Relaxed crystal structures

K2HgTe2 (Ibam), relaxed in r2SCAN:
{"group": "Ibam", "cell": {"a": 7.369, "b": 14.286, "c": 7.377}, "sites": [["K", "8j", 0.1912, 0.3617, 0], ["Hg", "4a", 0, 0, 0.25], ["Te", "8j", 0.2077, 0.1134, 0]]}

K2HgSe2 (Ibam), relaxed in r2SCAN:
{"group": "Ibam", "cell": {"a": 7.044, "b": 13.369, "c": 6.967}, "sites": [["K", "8j", 0.1782, 0.3584, 0], ["Hg", "4a", 0, 0, 0.25], ["Se", "8j", 0.2071, 0.1114, 0]]}

Sr2HgAs2 (Ibam), relaxed in r2SCAN:
{"group": "Ibam", "cell": {"a": 6.979, "b": 12.87, "c": 6.541}, "sites": [["Sr", "8j", 0.1871, 0.3631, 0], ["Hg", "4a", 0, 0, 0.25], ["As", "8j", 0.234, 0.1198, 0]]}

K2WAs2 (Ibam), relaxed in r2SCAN:
{"group": "Ibam", "cell": {"a": 7.329, "b": 13.576, "c": 6.099}, "sites": [["K", "8j", 0.1568, 0.3476, 0], ["W", "4a", 0, 0, 0.25], ["As", "8j", 0.1879, 0.0988, 0]]}
